Relaxed surfaces of ThMo2Si2C (P4/mmm)

Miller indices refer to the conventional cell with roughly a = 4.2 Å, c = 5.4 Å. A slab's termination, or an adsorbate's site, needn't be the most stable one. Unless it was free, the lattice is the bulk crystal's, which may come from another functional.

A (001) slab (6 C, 12 Mo, 12 Si and 6 Th atoms), relaxed in r2SCAN:
36
Lattice="4.233 0 0 0 8.4659 0 0 0 31.6983" pbc="T T F"
Th 0 0 8.174
Si 2.116 2.042 8.921
Si 2.116 6.424 8.921
C 0 4.233 10.332
Mo 2.116 4.233 10.43
Mo 0 2.191 10.465
Mo 0 6.275 10.465
C 0 0 10.618
Mo 2.116 0 10.621
Si 2.116 2.155 11.952
Si 2.116 6.311 11.952
Th 0 0 13.19
Th 0 4.233 13.151
Si 2.116 2.13 14.349
Si 2.116 6.336 14.349
Mo 2.116 0 15.841
Mo 0 2.116 15.849
C 0 4.233 15.825
Mo 0 6.349 15.849
C 0 0 15.874
Mo 2.116 4.233 15.857
Si 2.116 2.103 17.349
Si 2.116 6.363 17.349
Th 0 0 18.547
Th 0 4.233 18.508
Si 2.116 2.078 19.747
Si 2.116 6.388 19.747
C 0 4.233 21.081
Mo 2.116 4.233 21.077
Mo 0 2.042 21.234
Mo 0 6.424 21.234
Mo 2.116 0 21.268
C 0 0 21.366
Si 2.116 2.191 22.778
Si 2.116 6.275 22.778
Th 0 4.233 23.524

A (001) slab (3 C, 6 Mo, 6 Si and 3 Th atoms), relaxed in r2SCAN with the first 6 atoms held:
18
Lattice="4.233 0 0 0 4.233 0 0 0 30.5128" pbc="T T F"
Th 0 0 13.169
Si 2.116 2.116 14.355
C 0 0 15.849
Mo 2.116 0 15.849
Mo 0 2.116 15.849
Si 2.116 2.116 17.343
Th 0 0 8.119
Si 2.116 2.116 8.849
C 0 0 10.515
Mo 2.116 0 10.503
Mo 0 2.116 10.503
Si 2.116 2.116 11.985
Th 0 0 18.518
Si 2.116 2.116 19.742
C 0 0 21.087
Mo 2.116 0 21.256
Mo 0 2.116 21.256
Si 2.116 2.116 22.553

A (100) slab (4 C, 8 Mo, 8 Si and 4 Th atoms), relaxed in r2SCAN with the first 12 atoms held:
24
Lattice="4.233 0 0 0 5.3594 0 0 0 30.4354" pbc="T T F"
Si 2.116 1.186 12.043
Mo 0 2.68 12.043
Si 2.116 4.174 12.043
Th 0 0 14.159
C 0 2.68 14.159
Mo 2.116 2.68 14.159
Si 2.116 1.186 16.276
Mo 0 2.68 16.276
Si 2.116 4.174 16.276
Th 0 0 18.392
C 0 2.68 18.392
Mo 2.116 2.68 18.392
Si 2.116 1.22 7.794
Si 2.116 4.14 7.794
Mo 0 2.68 7.948
Th 0 0 9.879
C 0 2.68 9.892
Mo 2.116 2.68 9.977
Si 2.116 1.222 20.542
Mo 0 2.68 20.456
Si 2.116 4.138 20.542
Th 0 0 22.477
Mo 2.116 2.68 22.549
C 0 2.68 22.818

A (102) slab (10 C, 20 Mo, 20 Si and 10 Th atoms), relaxed in r2SCAN:
60
Lattice="8.4659 0 0 0 10.0198 0 0 0 26.9408" pbc="T T F"
Mo 0 9.602 8.09
Si 2.124 5.204 8.765
Si 6.342 5.204 8.765
C 0 7.842 8.782
C 4.233 7.875 8.947
Si 2.123 0.46 8.974
Si 6.343 0.46 8.974
Mo 2.216 7.829 9.017
Mo 6.25 7.829 9.017
Th 0 2.921 9.122
Th 4.233 2.945 9.126
Mo 0 6.136 9.981
Mo 4.233 6.018 10.06
Si 2.122 1.701 11.068
Si 6.344 1.701 11.068
Th 4.233 9.335 11.137
C 0 4.304 11.209
C 4.233 4.318 11.215
Th 0 9.316 11.152
Mo 2.067 4.309 11.262
Mo 6.399 4.309 11.262
Si 2.097 6.887 11.289
Si 6.369 6.887 11.289
Mo 4.233 2.509 12.322
Mo 0 2.475 12.4
Si 2.115 8.158 13.325
Si 6.351 8.158 13.325
C 0 0.713 13.456
Mo 2.116 0.723 13.47
C 4.233 0.734 13.485
Mo 6.349 0.723 13.47
Th 4.233 5.715 13.478
Th 0 5.752 13.463
Si 2.118 3.309 13.616
Si 6.348 3.309 13.616
Mo 4.233 8.991 14.541
Mo 0 8.958 14.619
Si 2.136 4.58 15.652
Si 6.33 4.58 15.652
C 0 7.149 15.726
Mo 2.166 7.158 15.679
C 4.233 7.162 15.732
Mo 6.3 7.158 15.679
Th 0 2.132 15.803
Th 4.233 2.15 15.789
Si 2.111 9.766 15.873
Si 6.355 9.766 15.873
Mo 0 5.448 16.88
Mo 4.233 5.331 16.959
Th 0 8.522 17.815
Th 4.233 8.546 17.819
Mo 2.017 3.638 17.923
Mo 6.449 3.638 17.923
Si 2.11 0.987 17.967
Si 6.356 0.987 17.967
C 0 3.592 17.994
C 4.233 3.625 18.159
Si 2.109 6.263 18.175
Si 6.357 6.263 18.175
Mo 4.233 1.865 18.85

A (103) slab (14 C, 28 Mo, 28 Si and 14 Th atoms), relaxed in r2SCAN:
84
Lattice="8.4659 0 0 0 13.7835 0 0 0 27.1413" pbc="T T F"
Th 0 0.196 8.142
Si 2.08 2.429 8.115
Si 6.386 2.429 8.115
Mo 0 6.767 8.084
C 0 4.939 8.498
Mo 2.215 4.905 8.711
Mo 6.25 4.905 8.711
C 4.233 4.953 8.71
Si 2.11 7.514 9.105
Si 6.356 7.514 9.105
Mo 4.233 2.91 9.337
Mo 0 3.006 9.472
Si 2.09 12.228 9.609
Si 6.376 12.228 9.609
Th 0 9.882 9.652
Th 4.233 9.915 9.663
C 4.233 1.01 10.239
Mo 2.208 1.009 10.297
Mo 6.258 1.009 10.297
C 0 1.094 10.372
Si 2.125 3.564 10.784
Si 6.341 3.564 10.784
Th 0 5.989 11.074
Th 4.233 6.02 11.055
Mo 4.233 12.816 11.075
Mo 0 12.945 11.116
Si 2.12 8.378 11.367
Si 6.346 8.378 11.367
Mo 2.064 10.933 11.939
C 4.233 10.938 11.919
Mo 6.402 10.933 11.939
C 0 10.942 11.954
Si 2.121 13.456 12.466
Si 6.345 13.456 12.466
Th 0 2.11 12.74
Th 4.233 2.077 12.726
Mo 4.233 8.984 12.728
Mo 0 8.932 12.799
Si 2.123 4.49 13.009
Si 6.343 4.49 13.009
C 0 7.015 13.552
Mo 2.116 7.026 13.571
C 4.233 7.036 13.589
Mo 6.349 7.026 13.571
Si 2.11 9.562 14.132
Si 6.356 9.562 14.132
Mo 4.233 5.12 14.343
Mo 0 5.068 14.413
Th 4.233 11.941 14.401
Th 0 11.975 14.415
Si 2.112 0.596 14.675
Si 6.354 0.596 14.675
C 0 3.113 15.222
Mo 2.169 3.118 15.202
C 4.233 3.11 15.187
Mo 6.297 3.118 15.202
Si 2.113 5.673 15.774
Si 6.353 5.673 15.774
Mo 4.233 1.106 16.025
Mo 0 1.236 16.066
Th 0 8.032 16.087
Th 4.233 8.063 16.067
Si 2.108 10.488 16.357
Si 6.358 10.488 16.357
Mo 2.025 13.042 16.844
C 4.233 12.958 16.769
Mo 6.441 13.042 16.844
C 0 13.041 16.902
Si 2.143 1.823 17.532
Si 6.323 1.823 17.532
Th 0 4.136 17.479
Th 4.233 4.169 17.489
Mo 4.233 11.046 17.67
Mo 0 11.141 17.804
Si 2.123 6.538 18.036
Si 6.343 6.538 18.036
C 0 9.098 18.431
Mo 2.017 9.147 18.43
Mo 6.448 9.147 18.43
C 4.233 9.112 18.644
Th 4.233 0.072 19
Si 2.153 11.623 19.026
Si 6.313 11.623 19.026
Mo 4.233 7.284 19.057
